Relaxed point defects in Ba5Nb4O15 (P-3m1)

Each is one defect in a periodic cell, named by the atoms that it adds and removes. Nearby atoms may have rearranged, and its site needn't be the most stable one. Unless it was free, the lattice is the bulk crystal's, which may come from another functional.

One O vacancy (Ba15Nb12O44), relaxed in r2SCAN:
71
Lattice="-8.717 -5.0328 0 8.717 -5.0328 0 0 0 11.8207" pbc="T T T"
O -1.45 -7.545 0.005
O -5.811 -5.032 0.007
Ba -2.906 -5.032 0.034
O -0.002 -5.037 0.005
Ba 2.915 -5.017 0.007
O 5.807 -5.045 -0.001
O -4.359 -2.517 0.007
O 1.462 -2.507 -0.001
Ba -0.009 -0.016 0.007
Nb -5.808 -6.709 1.226
Nb -0.006 -6.707 1.238
Nb -2.905 -1.681 1.226
O 0 -8.356 2.277
O -4.373 -5.901 2.286
O -1.427 -5.886 2.292
O 1.425 -5.888 2.277
O 4.389 -5.89 2.29
O -2.887 -3.328 2.286
O 2.915 -3.34 2.265
O -1.462 -0.854 2.265
O 1.484 -0.856 2.29
Ba -5.799 -3.362 2.474
Ba 0.009 -3.351 2.464
Ba 5.813 -3.365 2.464
Nb 2.914 -5.024 3.729
Nb -0.003 -0.012 3.729
Nb -2.887 -5.044 3.759
O 1.411 -9.225 4.573
O -2.862 -6.683 4.608
O 2.884 -6.675 4.573
O -4.319 -4.217 4.592
O -1.454 -4.245 4.608
O 1.492 -4.2 4.566
O 4.332 -4.206 4.583
O 7.289 -4.225 4.566
O -0.003 -1.648 4.583
Ba 0.035 -6.731 4.948
Ba -5.797 -6.702 5.038
Ba -2.905 -1.694 5.038
Ba 2.849 -8.355 6.716
Ba 5.746 -3.437 6.748
Ba 0.038 -3.257 6.748
O -4.19 -5.948 7.204
O 4.261 -5.905 7.242
O -7.284 -5.771 7.242
O 7.29 -5.826 7.248
O -2.755 -3.463 7.204
O 2.879 -3.4 7.248
O -0.087 -8.344 7.256
O 1.371 -5.818 7.256
Nb -0.019 -10.004 8.086
Nb 2.842 -5.047 8.086
Nb -3.061 -4.943 8.234
Ba -0.018 -6.7 9.419
Ba 5.81 -6.663 9.357
Ba 2.864 -1.7 9.357
O -2.844 -6.75 9.516
O 2.911 -6.741 9.546
O -7.235 -4.184 9.546
O -1.388 -4.227 9.516
O 4.413 -4.177 9.515
O 0.012 -1.733 9.515
O -4.329 -4.211 9.566
O 1.477 -4.2 9.576
O 7.282 -4.212 9.576
Nb -2.91 -8.379 10.578
Nb 2.866 -8.365 10.632
Nb -0.01 -3.356 10.578
O -4.351 -7.545 11.798
O 1.451 -7.548 11.816
O -1.453 -2.525 11.798
